Relaxed surfaces of RbLa3Hf4Sb2Te2O24 (P1)

Miller indices refer to the conventional cell with roughly a = 11.2 Å, b = 7.7 Å, c = 5.7 Å, alpha = 90.0°, beta = 90.0°, gamma = 90.0°. A slab's termination, or an adsorbate's site, needn't be the most stable one. Unless it was free, the lattice is the bulk crystal's, which may come from another functional.

A (101) slab (12 Hf, 9 La, 72 O, 3 Rb, 6 Sb and 6 Te atoms), relaxed in r2SCAN with the first 44 atoms held:
108
Lattice="7.7144 0 0 0.0089 12.5498 0 0 0 31.0635" pbc="T T F"
O 7.406 11.283 12.562
Rb 5.784 1.061 12.713
O 4.19 11.235 12.774
La 5.791 6.993 12.998
La 1.973 8.114 13.018
La 1.912 1.556 13.443
O 0.504 3.766 13.385
O 3.455 3.662 13.514
O 1.976 11.581 14.121
O 3.604 6.619 14.251
O 0.279 6.714 14.37
O 3.968 0.678 14.574
O 7.597 0.838 14.579
O 5.752 5.018 14.579
Te 3.799 11.296 14.646
Hf 7.679 11.268 14.642
O 3.469 9.385 14.721
O 0.457 9.269 14.909
O 5.666 11.043 14.949
Hf 0.04 4.663 15.063
Sb 3.842 4.768 15.077
O 5.893 7.903 15.432
O 1.988 4.736 15.722
O 1.908 1.718 16.042
Te 0.007 7.784 16.028
Hf 3.924 7.865 16.07
O 4.312 3.314 16.312
Sb 0.04 1.298 16.503
O 7.37 3.282 16.495
O 1.872 7.546 16.469
O 3.449 11.667 16.501
Hf 3.903 1.345 16.556
O 0.395 11.843 16.571
O 5.862 1.078 16.836
O 4.14 5.904 16.788
O 7.449 6.018 16.847
O 7.391 8.704 17.61
O 4.175 8.656 17.822
Rb 5.778 11.031 17.761
La 5.777 4.414 18.046
La 1.958 5.535 18.066
O 0.489 1.187 18.433
La 1.906 11.527 18.491
O 3.44 1.083 18.562
O 0.515 6.201 8.406
La 5.766 9.515 8.356
La 1.957 4.484 8.532
O 3.474 6.168 8.596
O 2.008 1.612 8.784
O 3.738 9.175 9.214
O 5.721 1.124 9.305
O 0.154 9.286 9.324
O 4.019 3.283 9.407
O 7.656 3.416 9.49
O 5.777 7.559 9.502
Hf 0.079 1.357 9.63
Te 3.814 1.38 9.585
O 3.594 12.061 9.688
O 0.325 11.936 9.949
Hf 0.103 7.21 9.961
Sb 3.842 7.32 10.05
O 5.856 10.507 10.419
O 1.995 7.33 10.707
O 1.949 4.264 10.979
Te 0.013 10.369 10.988
Hf 3.832 10.469 11.019
O 4.337 5.885 11.33
O 3.494 1.728 11.396
Sb 0.054 3.917 11.45
O 7.382 5.844 11.43
O 1.865 10.147 11.401
O 0.421 1.856 11.473
Hf 3.952 3.947 11.54
O 5.891 3.566 11.715
O 4.15 8.494 11.715
O 7.451 8.618 11.806
O 3.666 4.017 19.224
O 1.993 9.083 19.248
O 0.172 4.136 19.286
O 5.749 2.378 19.59
O 3.493 6.836 19.722
Te 3.821 8.702 19.727
Hf 7.693 8.658 19.747
O 3.937 10.703 19.696
O 7.699 10.857 19.7
O 0.416 6.701 19.756
O 5.698 8.531 19.931
Sb 3.865 2.129 20.146
Hf 7.691 2.028 20.214
O 5.876 5.417 20.439
O 1.979 2.14 20.762
Te 7.706 5.222 20.943
O 1.907 4.984 21.005
Hf 3.955 5.272 21.082
O 4.138 0.488 21.169
O 7.442 0.491 21.437
O 3.658 9.032 21.576
Sb 7.675 11.149 21.639
O 4.099 3.28 21.719
O 0.129 9.211 21.7
Hf 3.908 11.184 21.667
O 7.594 3.473 21.783
O 1.881 11.371 22.077
O 5.842 10.969 22.379
O 7.635 6.06 22.551
La 2.091 3.553 22.84
O 3.547 5.391 22.974
Rb 5.796 7.963 23.165

A (30-1) slab (16 Hf, 12 La, 96 O, 4 Rb, 8 Sb and 8 Te atoms), relaxed in r2SCAN with the first 60 atoms held:
144
Lattice="7.7144 0 0 -0.0497 20.3149 0 0 0 28.2626" pbc="T T F"
O 7.382 1.601 11.927
O 4.166 1.807 11.999
O 3.426 5.558 11.979
La 1.914 17.287 12.009
Te 3.776 3.674 12.144
O 5.708 13.765 12.14
Hf 7.656 3.667 12.171
La 1.882 7.521 12.337
O 5.642 3.948 12.428
Sb 3.798 14.233 12.443
O 1.879 10.122 12.462
Hf -0.004 14.207 12.545
O 1.944 14.869 12.546
O 5.834 19.664 12.485
Hf 3.865 20.293 12.592
Rb 5.755 6.742 12.749
Te 7.662 20.243 12.668
Sb 0.011 10.535 12.93
Hf 3.873 10.593 12.889
O 1.863 0.34 12.953
La 5.733 17.144 13.121
O 7.568 8.571 13.175
O 5.833 10.841 13.185
O 3.938 8.549 13.334
O 0.46 12.44 13.252
O 3.411 12.557 13.37
O 0.221 18.478 13.549
O 3.545 18.348 13.63
O 4.268 15.3 14.024
O 3.446 3.539 14.051
O 7.326 15.478 14.076
O 0.433 3.713 14.187
O 7.44 0.547 14.513
O 4.131 0.477 14.62
O 1.938 7.918 14.921
O 0.357 10.382 14.93
O 7.367 6.335 15.045
La 1.949 1.706 15.128
O 4.152 6.54 15.117
O 3.411 10.292 15.098
Te 3.761 8.408 15.262
Hf 7.641 8.401 15.29
O 5.693 18.499 15.258
O 5.628 8.681 15.547
La 1.868 12.255 15.455
O 5.869 4.083 15.603
O 1.864 14.856 15.58
Sb 3.783 18.966 15.562
Hf 3.9 4.712 15.71
Hf -0.018 18.94 15.663
O 1.929 19.603 15.664
Te 7.698 4.662 15.786
Rb 5.74 11.475 15.868
Sb -0.004 15.268 16.049
Hf 3.859 15.326 16.007
O 1.849 5.074 16.071
La 5.768 1.563 16.24
O 7.554 13.305 16.294
O 5.818 15.575 16.303
O 0.445 17.174 16.371
O 0.745 14.533 8.023
O 7.458 11.426 8.49
O 3.931 11.45 8.482
O 1.982 18.821 8.578
O 0.398 0.825 8.69
Rb 5.757 2.209 8.74
O 4.201 17.449 8.665
O 3.471 0.74 8.818
O 5.603 9.17 8.825
O 7.404 17.214 8.77
La 1.723 12.473 8.865
O 1.894 9.873 8.965
O 5.631 19.608 8.97
O 2.027 5.403 9.095
Te 3.757 19.24 9.066
Hf 0.017 19.261 9.089
O 5.873 14.946 9.214
Hf 7.54 9.575 9.345
Sb 3.804 9.663 9.329
La 1.824 2.371 9.518
O 5.748 5.921 9.532
Te 0.072 15.517 9.457
Hf 3.985 15.705 9.62
Sb 0.057 5.751 9.681
O 1.953 16.05 9.849
Hf 3.814 5.854 9.905
O 0.346 7.696 9.948
La 5.757 12.457 9.916
O 7.638 3.727 9.973
O 3.939 3.779 10.207
O 3.466 7.863 10.166
O 0.24 13.752 10.449
O 3.581 13.766 10.419
O 4.248 10.611 10.918
O 3.479 19.055 10.914
O 7.326 10.617 10.97
O 0.4 19.279 11.03
O 7.437 16.125 11.311
O 4.169 16.197 11.475
O 0.346 5.64 11.635
O 1.945 3.201 11.788
O 3.914 13.254 16.438
O 3.361 17.287 16.394
O 3.607 2.688 16.646
O 0.251 2.814 16.585
O 3.424 8.396 17.113
O 4.294 19.975 17.136
O 0.299 8.678 17.225
O 7.226 20.143 17.178
O 7.401 5.18 17.597
O 4.127 5.093 17.675
O 1.865 12.676 17.903
O 0.294 15.109 18.102
O 3.457 15.088 18.086
O 5.757 2.779 18.306
Hf 7.612 13.129 18.294
O 4.073 11.238 18.359
Te 3.725 13.135 18.435
O 5.659 13.422 18.603
La 1.929 17.019 18.601
O 1.823 19.654 18.589
Sb 3.875 3.262 18.699
O 1.97 3.687 18.707
O 7.359 11.1 18.703
Hf 0.004 3.236 18.832
Hf 3.754 9.282 18.833
Te 0.007 9.273 18.946
O 5.835 8.936 19.049
La 1.978 6.003 19.063
Hf 3.856 19.946 19.092
Sb 7.659 19.926 19.107
O 1.805 9.677 19.348
La 5.724 6.12 19.404
O 3.577 1.551 19.5
O 0.269 1.409 19.641
O 0.061 18.084 19.605
O 5.797 19.936 19.591
O 3.657 7.478 19.706
Rb 5.65 16.252 19.701
O 3.584 18.071 19.705
O 0.176 7.601 19.782
O 4.142 4.532 20.129
O 7.506 4.711 20.071
O 3.303 13.352 20.191

A (30-1) slab (16 Hf, 12 La, 96 O, 4 Rb, 8 Sb and 8 Te atoms), relaxed in r2SCAN with the first 60 atoms held:
144
Lattice="7.7144 0 0 -0.0497 20.3149 0 0 0 28.2626" pbc="T T F"
O 7.382 1.601 11.927
O 4.166 1.807 11.999
O 3.426 5.558 11.979
La 1.914 17.287 12.009
Te 3.776 3.674 12.144
O 5.708 13.765 12.14
Hf 7.656 3.667 12.171
La 1.882 7.521 12.337
O 5.642 3.948 12.428
Sb 3.798 14.233 12.443
O 1.879 10.122 12.462
Hf -0.004 14.207 12.545
O 1.944 14.869 12.546
O 5.834 19.664 12.485
Hf 3.865 20.293 12.592
Rb 5.755 6.742 12.749
Te 7.662 20.243 12.668
Sb 0.011 10.535 12.93
Hf 3.873 10.593 12.889
O 1.863 0.34 12.953
La 5.733 17.144 13.121
O 7.568 8.571 13.175
O 5.833 10.841 13.185
O 3.938 8.549 13.334
O 0.46 12.44 13.252
O 3.411 12.557 13.37
O 0.221 18.478 13.549
O 3.545 18.348 13.63
O 4.268 15.3 14.024
O 3.446 3.539 14.051
O 7.326 15.478 14.076
O 0.433 3.713 14.187
O 7.44 0.547 14.513
O 4.131 0.477 14.62
O 1.938 7.918 14.921
O 0.357 10.382 14.93
O 7.367 6.335 15.045
La 1.949 1.706 15.128
O 4.152 6.54 15.117
O 3.411 10.292 15.098
Te 3.761 8.408 15.262
Hf 7.641 8.401 15.29
O 5.693 18.499 15.258
O 5.628 8.681 15.547
La 1.868 12.255 15.455
O 5.869 4.083 15.603
O 1.864 14.856 15.58
Sb 3.783 18.966 15.562
Hf 3.9 4.712 15.71
Hf -0.018 18.94 15.663
O 1.929 19.603 15.664
Te 7.698 4.662 15.786
Rb 5.74 11.475 15.868
Sb -0.004 15.268 16.049
Hf 3.859 15.326 16.007
O 1.849 5.074 16.071
La 5.768 1.563 16.24
O 7.554 13.305 16.294
O 5.818 15.575 16.303
O 0.445 17.174 16.371
O 0.744 14.538 8.025
O 7.46 11.429 8.494
O 3.933 11.452 8.485
O 1.986 18.829 8.577
O 0.406 0.837 8.693
Rb 5.761 2.222 8.721
O 4.203 17.456 8.676
O 3.474 0.752 8.829
O 5.605 9.174 8.833
O 7.407 17.222 8.776
La 1.723 12.476 8.864
O 1.895 9.878 8.964
O 5.634 19.617 8.968
O 2.058 5.347 9.054
Hf 0.023 19.277 9.089
Te 3.759 19.252 9.069
O 5.873 14.951 9.216
Sb 3.803 9.663 9.33
Hf 7.542 9.573 9.35
La 1.834 2.422 9.489
O 5.731 5.903 9.483
Te 0.072 15.523 9.458
Hf 3.987 15.711 9.621
Sb 0.053 5.75 9.661
Hf 3.81 5.853 9.901
La 5.758 12.458 9.912
O 1.954 16.053 9.853
O 7.633 3.718 9.984
O 0.353 7.704 9.966
O 3.951 3.775 10.215
O 3.461 7.865 10.167
O 3.581 13.768 10.421
O 0.24 13.755 10.451
O 4.246 10.611 10.92
O 3.481 19.055 10.917
O 7.327 10.623 10.973
O 0.4 19.278 11.034
O 7.437 16.126 11.315
O 4.169 16.196 11.48
O 0.346 5.639 11.626
O 1.946 3.203 11.786
O 3.914 13.253 16.44
O 3.363 17.286 16.398
O 0.255 2.822 16.593
O 3.605 2.694 16.655
O 3.418 8.39 17.115
O 4.295 19.976 17.138
O 0.304 8.657 17.23
O 7.227 20.146 17.179
O 7.406 5.191 17.596
O 4.12 5.1 17.682
O 1.866 12.681 17.915
O 0.292 15.11 18.102
O 3.457 15.085 18.091
O 5.76 2.774 18.302
Hf 7.611 13.131 18.292
O 4.07 11.239 18.358
Te 3.727 13.136 18.433
O 5.657 13.422 18.608
La 1.926 17.023 18.599
O 1.823 19.65 18.584
Sb 3.877 3.256 18.699
O 1.975 3.709 18.723
O 7.358 11.097 18.681
Hf 0.007 3.235 18.837
Hf 3.751 9.281 18.834
La 1.962 6.037 18.946
Te 0.005 9.273 18.945
O 5.831 8.941 19.057
Hf 3.856 19.944 19.091
Sb 7.658 19.927 19.106
O 1.802 9.681 19.348
La 5.726 6.123 19.415
O 3.568 1.55 19.5
O 0.279 1.409 19.642
O 0.06 18.087 19.609
O 5.797 19.949 19.591
O 3.643 7.472 19.688
Rb 5.65 16.255 19.706
O 3.587 18.069 19.701
O 0.175 7.601 19.778
O 4.188 4.504 20.133
O 7.488 4.708 20.068
O 3.313 13.345 20.196

A (100) slab (4 Hf, 3 La, 24 O, 1 Rb, 2 Sb and 2 Te atoms), relaxed in r2SCAN with the first 14 atoms held:
36
Lattice="5.6686 0 0 -0.0199 7.7143 0 0 0 26.3051" pbc="T T F"
O 0.9 0.45 10.847
O 0.672 3.462 10.865
O 3.763 4.176 11.625
O 3.544 7.391 11.572
O 0.115 5.657 12.445
O 4.811 1.965 12.547
Te 5.404 3.79 12.532
Hf 5.403 7.67 12.505
O 1.219 3.444 13.706
Rb 2.624 5.776 13.714
O 1.209 0.39 13.896
O 4.461 3.964 14.219
O 4.382 7.594 14.365
La 3.058 1.905 14.487
O 1.464 0.154 8.389
O 1.311 3.683 8.371
La 0.118 5.677 8.536
O 4.234 4.022 8.714
O 4.167 7.404 8.901
La 5.525 1.952 9.075
O 3.077 1.834 9.932
Hf 2.669 3.857 9.896
O 2.06 5.841 9.943
Te 2.588 7.691 9.928
Sb 0.218 0.051 15.613
Hf 0.26 3.924 15.644
O 0.581 5.883 15.702
O 5.383 1.93 15.824
O 2.239 3.526 16.329
O 2.017 0.384 16.534
O 4.774 7.545 17.325
O 4.969 4.099 17.486
Sb 3.19 3.838 17.934
Hf 3.07 7.71 18.037
O 2.733 5.626 18.547
O 3.052 2.068 18.726

A (001) slab (8 Hf, 6 La, 48 O, 2 Rb, 4 Sb and 4 Te atoms), relaxed in r2SCAN with the first 27 atoms held:
72
Lattice="7.7144 0 0 -0.0057 11.1758 0 0 0 26.9645" pbc="T T F"
O 7.37 3.344 11.46
O 1.908 1.744 11.762
La 1.958 6.064 11.843
Te 3.785 9.639 11.859
Hf 7.664 9.611 11.868
O 5.651 9.55 12.243
La 5.777 5.055 12.332
Sb 0.04 1.578 12.363
Hf 3.903 1.644 12.389
O 5.862 1.532 12.759
O 3.455 7.968 12.789
O 0.442 7.949 13.009
O 3.435 10.807 13.346
O 0.381 10.997 13.329
O 3.589 5.287 13.619
O 0.265 5.426 13.683
O 0.489 2.351 14.135
O 5.878 6.966 14.093
O 3.44 2.316 14.297
O 5.737 4.007 14.635
Te 7.706 7.129 14.678
Hf 3.909 7.221 14.679
Rb 5.764 10.809 14.758
La 1.897 0.405 15.185
Hf 0.025 3.909 15.226
Sb 3.827 4.009 15.193
O 1.858 7.116 15.179
O 3.657 5.298 8.199
O 0.157 5.552 8.177
O 5.897 7.337 8.442
O 0.429 2.161 8.723
Rb 5.769 0.648 8.751
O 3.423 2.186 8.922
Hf 3.973 7.052 9.114
Te 7.63 7.102 9.179
O 1.837 7.326 9.337
O 5.73 3.9 9.366
Hf 0.011 3.858 9.478
La 1.891 0.62 9.604
Sb 3.798 3.934 9.557
O 7.471 8.831 9.903
O 1.954 4.384 10.19
O 4.097 8.77 10.197
O 4.155 5.987 10.734
O 7.406 6.12 10.769
O 4.008 0.167 10.921
O 7.54 0.289 10.866
O 1.945 9.704 11.342
O 4.167 3.401 11.471
O 7.437 8.664 15.707
O 1.974 4.249 15.825
O 4.037 8.793 15.848
O 4.185 5.792 16.245
O 7.38 5.884 16.21
O 7.665 0.504 16.548
O 3.89 0.302 16.656
O 4.275 3.262 17.023
O 1.94 9.739 17.094
O 7.386 3.344 17.217
La 1.887 6.462 17.495
Te 3.789 9.568 17.611
La 5.772 4.952 17.7
Hf 7.644 9.462 17.712
O 5.653 9.571 17.757
Hf 3.866 1.477 18.217
Sb 7.651 1.498 18.175
O 1.86 1.989 18.383
O 0.276 7.671 18.427
O 3.51 7.878 18.386
O 5.827 1.961 18.838
O 3.657 10.806 19.058
O 0.062 10.995 19.093

A (211) slab (12 Hf, 9 La, 72 O, 3 Rb, 6 Sb and 6 Te atoms), relaxed in r2SCAN with the first 36 atoms held:
108
Lattice="9.5849 0 0 -2.8367 14.4507 0 0 0 26.1274" pbc="T T F"
O 5.412 0.693 11.478
O 6.576 11.329 11.622
O 6.163 6.494 11.735
Hf 6.858 13.382 11.733
La 1.687 7.429 11.81
O -0.837 7.776 11.761
Te 5.224 10.014 11.943
Sb 8.006 5.895 12.048
O 4.098 8.404 12.013
O 1.655 11.961 12.079
O 0.655 0.919 12.242
O 2.572 3.507 12.34
O -0.746 12.971 12.301
La 3.082 0.937 12.412
Hf 6.356 2.567 12.363
O 0.291 5.461 12.571
O 7.344 4.252 12.897
O -0.449 10.326 12.874
O 6.432 9.05 13.102
O 7.716 1.557 13.419
O 4.373 10.822 13.385
Rb 3.619 13.555 13.429
Te 0.371 11.97 13.498
O 6.344 13.552 13.719
O 4.856 2.291 13.77
Hf 1.556 4.334 13.796
Hf -1.202 8.616 13.792
O 2.665 6.205 13.897
O 7.651 6.654 13.947
La 5.12 6.999 13.923
Sb -0.108 1.084 14.066
O 1.071 13.691 14.061
O 0.732 7.978 14.166
O 0.12 3.057 14.44
O 1.648 11.006 14.536
O 1.754 0.819 14.649
O 8.658 4.322 7.797
O 2.607 0.145 7.912
O -0.007 9.212 8.125
O 2.568 10.627 8.328
Te -1.146 12.761 8.344
O 7.784 0.058 8.538
Hf 3.698 1.658 8.484
O 3.832 3.683 8.542
La 4.967 10.462 8.544
O 7.159 11.132 8.648
O 5.596 1.465 8.666
Sb 1.746 8.853 8.704
O 5.813 6.132 8.848
La 6.509 3.973 8.865
O 3.634 8.281 8.857
Hf 0.155 5.292 9.02
Rb 0.211 1.721 9.159
O 1.164 7.024 9.228
O 0.138 11.899 9.486
O 2.703 13.334 9.534
O 1.443 4.106 9.802
O -1.947 13.601 9.789
Te 6.657 0.368 9.97
O 2.968 1.9 10.244
Hf 4.951 7.117 10.205
Hf 2.08 11.617 10.216
O 8.221 5.23 10.257
O 5.965 9.069 10.291
La -1.162 9.878 10.309
O 7.34 2.134 10.49
Sb 3.247 3.947 10.517
O 1.399 9.512 10.521
O 4.061 10.888 10.635
O 3.392 5.899 10.803
O 5.113 3.68 10.982
O 5.003 13.84 11.084
O -0.722 12.173 15.047
O 3.243 8.466 15.12
O 2.835 3.62 15.193
O 5.389 4.901 15.266
Hf 3.441 10.508 15.271
La 7.962 4.712 15.495
Te 1.881 7.161 15.518
Sb 4.678 3.035 15.633
O 0.795 5.467 15.569
O -1.648 8.952 15.729
O 4.177 12.51 15.676
O 8.774 0.583 15.853
O 5.955 7.334 15.933
O 5.393 10.024 15.901
Hf 0.144 14.151 15.959
O 6.591 2.631 16.062
La 6.646 12.455 16.159
O 3.89 1.456 16.39
O 3.08 6.211 16.705
O 1.013 7.958 16.904
Te 6.444 8.911 16.95
O -1.347 13.714 17.119
Hf 7.869 1.649 17.157
La 1.844 3.971 17.224
Hf 5.253 5.847 17.244
O 1.596 13.231 17.174
O 2.95 10.884 17.25
O 4.306 3.975 17.437
Sb 3.43 12.801 17.428
O -0.327 3.029 17.453
O 7.029 5.233 17.476
Rb 0.28 10.5 17.701
O 7.13 10.306 17.913
O 6.791 0.177 17.998
O 5.68 7.805 18.272
O 5.091 12.383 18.287
